Relaxed structures from a DFT study of cyclo[C(CH2CH3)CH2CH2CH2CH] adsorbed on Rh(111)

They can include metastable forms and reference structures, such as a clean host or a free molecule. Learned potentials proposed many of the starting structures, and made any amorphous part.

A slab (C7H12Rh64), relaxed in rev-vdW-DF2 with the first 32 atoms held:
83
Lattice="10.7803 0 0 -5.3901 9.336 0 0 0 25" pbc="T T F"
Rh 0 1.556 6
Rh 2.695 1.556 6
Rh 5.39 1.556 6
Rh 8.085 1.556 6
Rh -1.347 3.89 6
Rh 1.347 3.89 6
Rh 4.043 3.89 6
Rh 6.738 3.89 6
Rh -2.695 6.224 6
Rh 0 6.224 6
Rh 2.695 6.224 6
Rh 5.39 6.224 6
Rh -4.043 8.558 6
Rh -1.348 8.558 6
Rh 1.348 8.558 6
Rh 4.043 8.558 6
Rh 1.347 0.778 8.2
Rh 4.043 0.778 8.2
Rh 6.738 0.778 8.2
Rh 9.433 0.778 8.2
Rh 0 3.112 8.2
Rh 2.695 3.112 8.2
Rh 5.39 3.112 8.2
Rh 8.085 3.112 8.2
Rh -1.347 5.446 8.2
Rh 1.347 5.446 8.2
Rh 4.043 5.446 8.2
Rh 6.738 5.446 8.2
Rh -2.695 7.78 8.2
Rh 0 7.78 8.2
Rh 2.695 7.78 8.2
Rh 5.39 7.78 8.2
Rh 2.688 0.005 10.36
Rh 5.385 0.005 10.358
Rh 8.084 0.014 10.364
Rh 10.772 0.011 10.363
Rh 1.337 2.342 10.363
Rh 4.037 2.338 10.36
Rh 6.737 2.338 10.361
Rh -1.354 2.354 10.384
Rh -2.69 4.668 10.382
Rh -0.028 4.657 10.404
Rh 2.682 4.668 10.366
Rh 5.401 4.664 10.378
Rh -1.349 7.001 10.359
Rh 1.339 6.997 10.359
Rh 4.037 7.002 10.355
Rh 6.737 7 10.364
Rh 8.073 1.53 12.523
Rh 0.012 1.558 12.529
Rh 2.691 1.562 12.53
Rh 5.367 1.554 12.523
Rh 1.349 3.891 12.536
Rh 4.029 3.893 12.532
Rh 6.702 3.908 12.543
Rh 0.004 6.241 12.524
Rh 2.694 6.228 12.525
Rh 5.371 6.239 12.53
Rh -2.711 6.262 12.525
Rh 4.039 8.547 12.518
Rh -4.052 8.568 12.527
Rh -1.356 8.579 12.518
Rh 1.339 8.562 12.519
Rh -1.37 3.915 12.812
C 8.328 3.429 14.643
H 8.177 1.177 14.67
H -0.207 1.53 14.685
H 7.306 3.86 14.705
H 0.278 6.613 14.719
H -2.291 6.223 14.797
C -1.342 4.279 14.97
C 8.535 2.056 15.264
H 0.733 3.636 15.394
C -1.571 5.692 15.462
C -0.741 1.99 15.554
C -0.304 3.453 15.724
C -0.318 6.533 15.658
H -0.569 7.559 15.961
H 7.939 2.016 16.197
H -0.494 1.355 16.416
H -2.096 5.603 16.436
H 0.353 6.095 16.412
H -0.357 3.745 16.792

A slab (C7H12Rh64), relaxed in rev-vdW-DF2 with the first 32 atoms held:
83
Lattice="10.7803 0 0 -5.3901 9.336 0 0 0 25" pbc="T T F"
Rh 0 1.556 6
Rh 2.695 1.556 6
Rh 5.39 1.556 6
Rh 8.085 1.556 6
Rh -1.347 3.89 6
Rh 1.347 3.89 6
Rh 4.043 3.89 6
Rh 6.738 3.89 6
Rh -2.695 6.224 6
Rh 0 6.224 6
Rh 2.695 6.224 6
Rh 5.39 6.224 6
Rh -4.043 8.558 6
Rh -1.348 8.558 6
Rh 1.348 8.558 6
Rh 4.043 8.558 6
Rh 1.347 0.778 8.2
Rh 4.043 0.778 8.2
Rh 6.738 0.778 8.2
Rh 9.433 0.778 8.2
Rh 0 3.112 8.2
Rh 2.695 3.112 8.2
Rh 5.39 3.112 8.2
Rh 8.085 3.112 8.2
Rh -1.347 5.446 8.2
Rh 1.347 5.446 8.2
Rh 4.043 5.446 8.2
Rh 6.738 5.446 8.2
Rh -2.695 7.78 8.2
Rh 0 7.78 8.2
Rh 2.695 7.78 8.2
Rh 5.39 7.78 8.2
Rh 0.005 -0.001 10.37
Rh 8.071 0.002 10.367
Rh 1.346 2.331 10.362
Rh 4.039 2.333 10.357
Rh 6.725 2.328 10.366
Rh 9.427 2.336 10.357
Rh -2.697 4.68 10.364
Rh -0.009 4.677 10.363
Rh 2.688 4.672 10.359
Rh 5.385 4.672 10.361
Rh -4.044 7.007 10.36
Rh -1.353 7.023 10.388
Rh 1.337 7.009 10.362
Rh 4.037 7.007 10.361
Rh -2.689 9.334 10.384
Rh -0.026 9.326 10.398
Rh -0.018 1.567 12.53
Rh 2.674 1.585 12.518
Rh 5.396 1.575 12.522
Rh 8.084 1.562 12.529
Rh -1.355 3.883 12.522
Rh 1.34 3.895 12.526
Rh 4.035 3.911 12.519
Rh 6.73 3.896 12.529
Rh -2.711 6.21 12.521
Rh 0.009 6.219 12.527
Rh 2.695 6.227 12.527
Rh 5.375 6.226 12.527
Rh -4.072 8.569 12.53
Rh 1.356 8.559 12.531
Rh 4.034 8.562 12.532
Rh -1.366 8.569 12.827
H -0.083 6.178 14.634
H 3.399 1.587 14.787
C -2.225 8.209 14.81
H 5.176 1.67 14.865
H -2.482 5.994 14.879
H -3.218 8.675 14.894
C -1.045 9.001 14.952
H 1.035 8.265 15.118
C 4.288 1.138 15.28
C -2.012 6.84 15.426
C -0.487 6.705 15.538
C 0.043 8.146 15.594
H -0.165 6.088 16.389
H -2.485 6.846 16.428
H 0.16 8.467 16.646
C 4.2 1.439 16.785
H 4.035 2.515 16.938
H 3.36 0.894 17.243
H 5.123 1.162 17.314

A slab (C7H12Rh64), relaxed in rev-vdW-DF2 with the first 32 atoms held:
83
Lattice="10.7803 0 0 -5.3901 9.336 0 0 0 25" pbc="T T F"
Rh 0 1.556 6
Rh 2.695 1.556 6
Rh 5.39 1.556 6
Rh 8.085 1.556 6
Rh -1.347 3.89 6
Rh 1.347 3.89 6
Rh 4.043 3.89 6
Rh 6.738 3.89 6
Rh -2.695 6.224 6
Rh 0 6.224 6
Rh 2.695 6.224 6
Rh 5.39 6.224 6
Rh -4.043 8.558 6
Rh -1.348 8.558 6
Rh 1.348 8.558 6
Rh 4.043 8.558 6
Rh 1.347 0.778 8.2
Rh 4.043 0.778 8.2
Rh 6.738 0.778 8.2
Rh 9.433 0.778 8.2
Rh 0 3.112 8.2
Rh 2.695 3.112 8.2
Rh 5.39 3.112 8.2
Rh 8.085 3.112 8.2
Rh -1.347 5.446 8.2
Rh 1.347 5.446 8.2
Rh 4.043 5.446 8.2
Rh 6.738 5.446 8.2
Rh -2.695 7.78 8.2
Rh 0 7.78 8.2
Rh 2.695 7.78 8.2
Rh 5.39 7.78 8.2
Rh 2.681 0.001 10.365
Rh 5.395 0 10.366
Rh 1.335 2.329 10.367
Rh 4.036 2.337 10.354
Rh 6.736 2.329 10.358
Rh 9.428 2.332 10.36
Rh -0.005 4.671 10.361
Rh 2.691 4.679 10.364
Rh 5.38 4.677 10.362
Rh 8.078 4.67 10.359
Rh -1.352 7.006 10.36
Rh 1.346 7.007 10.364
Rh 4.037 7.027 10.398
Rh 6.729 7.007 10.358
Rh 2.706 9.329 10.392
Rh 5.371 9.328 10.387
Rh -0.006 1.573 12.524
Rh 2.691 1.564 12.527
Rh 5.366 1.57 12.519
Rh 8.073 1.585 12.522
Rh -1.353 3.901 12.526
Rh 1.338 3.893 12.533
Rh 4.033 3.886 12.522
Rh 6.73 3.894 12.521
Rh -2.69 6.222 12.523
Rh -0.014 6.223 12.527
Rh 2.679 6.214 12.525
Rh 5.398 6.212 12.525
Rh -4.035 8.561 12.527
Rh -1.362 8.561 12.526
Rh 1.324 8.565 12.538
Rh 4.028 8.561 12.863
H 5.573 6.216 14.599
H 1.313 8.704 14.611
H 7.899 1.684 14.797
H -4.004 8.291 14.891
C 4.677 9.04 14.876
H 10.106 0.793 14.991
C 3.449 8.322 14.99
H 3.201 6.115 15.086
C 2.116 8.935 15.37
C 5.27 6.788 15.516
C 5.818 8.22 15.45
C 3.747 6.944 15.577
C 7.513 1.092 15.657
H 6.497 1.461 15.858
H 5.682 6.2 16.349
H 1.745 8.392 16.26
H 8.156 1.327 16.521
H -4.745 8.609 16.465
H 3.406 6.959 16.631

A slab (C7H12Rh64), relaxed in rev-vdW-DF2 with the first 32 atoms held:
83
Lattice="10.7803 0 0 -5.3901 9.336 0 0 0 25" pbc="T T F"
Rh 0 1.556 6
Rh 2.695 1.556 6
Rh 5.39 1.556 6
Rh 8.085 1.556 6
Rh -1.347 3.89 6
Rh 1.347 3.89 6
Rh 4.043 3.89 6
Rh 6.738 3.89 6
Rh -2.695 6.224 6
Rh 0 6.224 6
Rh 2.695 6.224 6
Rh 5.39 6.224 6
Rh -4.043 8.558 6
Rh -1.348 8.558 6
Rh 1.348 8.558 6
Rh 4.043 8.558 6
Rh 1.347 0.778 8.2
Rh 4.043 0.778 8.2
Rh 6.738 0.778 8.2
Rh 9.433 0.778 8.2
Rh 0 3.112 8.2
Rh 2.695 3.112 8.2
Rh 5.39 3.112 8.2
Rh 8.085 3.112 8.2
Rh -1.347 5.446 8.2
Rh 1.347 5.446 8.2
Rh 4.043 5.446 8.2
Rh 6.738 5.446 8.2
Rh -2.695 7.78 8.2
Rh 0 7.78 8.2
Rh 2.695 7.78 8.2
Rh 5.39 7.78 8.2
Rh 10.767 0.004 10.357
Rh 1.336 2.342 10.36
Rh 4.04 2.332 10.363
Rh 6.733 2.333 10.362
Rh 9.426 2.339 10.365
Rh -2.695 4.672 10.361
Rh -0.005 4.692 10.385
Rh 2.682 4.671 10.362
Rh 5.385 4.672 10.361
Rh -4.04 7.005 10.365
Rh -1.338 7 10.379
Rh 1.334 7.004 10.386
Rh 4.029 7.005 10.367
Rh -2.693 9.334 10.364
Rh 0.004 9.327 10.379
Rh 2.678 9.331 10.38
Rh -0.014 1.557 12.524
Rh 2.674 1.568 12.52
Rh 5.379 1.575 12.528
Rh 8.078 1.57 12.532
Rh -1.367 3.903 12.529
Rh 1.339 3.882 12.525
Rh 4.043 3.889 12.525
Rh 6.728 3.896 12.528
Rh -2.703 6.219 12.528
Rh 2.72 6.214 12.527
Rh 5.392 6.227 12.529
Rh -4.069 8.565 12.524
Rh -1.39 8.574 12.527
Rh 4.044 8.565 12.525
Rh 1.329 8.569 12.63
Rh 0.021 6.245 12.727
H -1.762 8.615 14.556
H 0.739 3.819 14.671
C 1.07 8.125 14.682
H 2.41 5.736 14.835
C 0.485 6.75 14.794
H 2.138 8.178 14.956
H 5.531 0.779 15.074
H -1.655 6.246 15.216
C 1.46 5.752 15.419
C -1.183 8.39 15.498
C 0.176 9.085 15.469
C 0.968 4.33 15.635
C -0.842 6.902 15.568
H 1.722 3.721 16.153
H 0.032 4.302 16.216
H -1.849 8.734 16.303
H 1.743 6.18 16.405
H 0.578 9.157 16.5
H -0.648 6.624 16.625
